Relaxed structures from a DFT study of Si on Hf's site next to interstitial H in HfZrO4 (Pc)

They can include metastable forms and reference structures, such as a clean host or a free molecule. Learned potentials proposed many of the starting structures, and made any amorphous part.

A periodic cell (HHf23O96SiZr24, charge -1), relaxed in r2SCAN:
145
Lattice="-5.2808 -10.1022 5.078 -5.2348 5.0511 -10.1561 5.2962 -5.0511 -10.1561" pbc="T T T"
Zr -0.083 -1.16 -17.804
O -1.562 -5.075 -16.642
O -1.356 0.174 -16.491
O -3.269 -2.867 -15.922
O -0.566 -2.076 -15.811
H 0.063 -4.46 -15.483
Hf -2.424 -6.207 -15.209
Hf -2.436 -1.171 -15.208
Si 0.468 -3.16 -15.148
O -3.882 -5.273 -13.975
O -3.802 -0.18 -13.983
O -1.174 0.223 -13.956
O -1.336 -4.917 -13.887
O 0.715 -2.828 -13.546
O -4.543 -7.95 -13.405
O -1.881 -7.286 -13.424
O -4.531 -2.882 -13.433
O -1.921 -2.125 -13.375
Zr -0.126 -6.169 -12.751
Zr -2.744 -8.919 -12.693
Zr -5.392 -6.228 -12.701
Zr -2.747 -3.9 -12.726
Zr 2.53 -3.922 -12.703
Zr -0.156 -1.124 -12.665
Zr -2.762 1.197 -12.697
O -3.983 -10.298 -11.409
O -1.348 -9.881 -11.41
O -3.997 -5.244 -11.416
O 1.249 -5.225 -11.389
O 3.884 -4.864 -11.412
O -1.359 -4.829 -11.382
O -4.011 -0.187 -11.449
O -1.386 0.201 -11.407
O -3.314 -7.914 -10.852
O -5.955 -7.252 -10.869
O -0.679 -7.216 -10.858
O 1.908 -2.837 -10.928
O -5.951 -2.195 -10.895
O -0.681 -2.176 -10.88
O -3.324 2.193 -10.868
O -3.322 -2.865 -10.849
Hf -5.052 -8.926 -10.161
Hf 0.22 -8.896 -10.168
Hf -2.413 -6.213 -10.158
Hf -2.44 -1.189 -10.167
Hf -5.067 1.163 -10.168
Hf -2.363 -11.203 -10.131
Hf 2.837 -6.226 -10.136
Hf -5.048 -3.862 -10.14
Hf 0.197 -3.874 -10.148
O -3.825 -0.16 -8.967
O -3.817 -10.281 -8.879
O -1.183 -9.895 -8.887
O -3.804 -5.232 -8.883
O 1.459 -5.227 -8.879
O -6.432 -4.877 -8.892
O -1.176 -4.859 -8.875
O 4.086 -4.849 -8.894
O -6.447 0.202 -8.922
O -1.198 0.181 -8.884
O -7.165 -2.217 -8.402
O -1.906 -2.176 -8.357
O -1.929 -12.276 -8.344
O -4.564 -7.93 -8.338
O 0.702 -7.926 -8.345
O -7.19 -7.207 -8.326
O -1.93 -7.209 -8.332
O 3.358 -7.199 -8.281
O -4.551 -2.88 -8.311
O 0.726 -2.872 -8.338
O -4.553 2.154 -8.294
Zr -0.144 -11.293 -7.609
Zr -2.78 -8.896 -7.601
Zr 2.486 -8.945 -7.619
Zr -5.397 -6.222 -7.611
Zr -0.135 -6.228 -7.618
Zr -8.02 -3.859 -7.611
Zr 2.504 -3.867 -7.601
Zr -2.776 -3.849 -7.592
Zr -0.131 -1.175 -7.608
Zr -5.403 -1.147 -7.554
Zr -2.783 1.1 -7.623
O -3.762 -0.451 -6.51
O -4.055 -10.267 -6.326
O 1.143 -10.254 -6.333
O -1.444 -9.927 -6.334
O -4.028 -5.256 -6.33
O -9.288 -5.241 -6.327
O 1.237 -5.238 -6.333
O -6.659 -4.867 -6.328
O -1.382 -4.866 -6.339
O -1.317 0.255 -6.319
O -0.725 -12.3 -5.779
O -3.347 -7.906 -5.776
O -5.973 -7.244 -5.779
O -0.711 -7.245 -5.805
O -8.613 -2.853 -5.796
O 1.937 -2.867 -5.776
O -5.942 -2.203 -5.755
O -0.696 -2.182 -5.805
O -3.28 -2.954 -5.689
O -3.367 2.209 -5.716
Hf 0.198 -13.969 -5.085
Hf -2.47 -11.285 -5.085
Hf -5.088 -8.917 -5.057
Hf 0.157 -8.927 -5.074
Hf -7.703 -6.237 -5.064
Hf -2.448 -6.212 -5.083
Hf 0.178 -3.87 -5.085
Hf -2.452 -1.157 -5.079
Hf -5.07 -3.875 -5.049
O -3.842 -10.295 -3.809
O -1.228 -9.906 -3.814
O -9.103 -5.252 -3.81
O -3.833 -5.271 -3.8
O -6.463 -4.894 -3.804
O -1.195 -4.872 -3.825
O -1.17 0.178 -3.804
O -3.746 -0.273 -3.72
O -1.941 -12.27 -3.266
O -1.936 -7.226 -3.274
O 0.705 -2.884 -3.266
O -4.573 -7.95 -3.245
O -7.203 -7.239 -3.232
O -4.576 -2.903 -3.219
O -1.887 -2.201 -3.221
Zr -2.778 -8.923 -2.535
Zr -5.415 -6.245 -2.526
Zr -0.151 -6.24 -2.548
Zr -2.791 -3.866 -2.548
Zr -0.142 -1.191 -2.525
O -4.008 -10.305 -1.253
O -1.393 -9.913 -1.257
O -4.034 -5.237 -1.252
O -1.396 -4.856 -1.275
O -3.358 -7.904 -0.724
O -5.989 -7.216 -0.677
O -3.325 -2.867 -0.68
O -0.702 -2.163 -0.661
Hf -2.449 -11.273 0.004
Hf -5.074 -8.928 0.002
Hf -2.446 -6.221 -0.001
O -3.83 -10.285 1.268
O -3.852 -5.26 1.267
O -4.588 -7.939 1.834
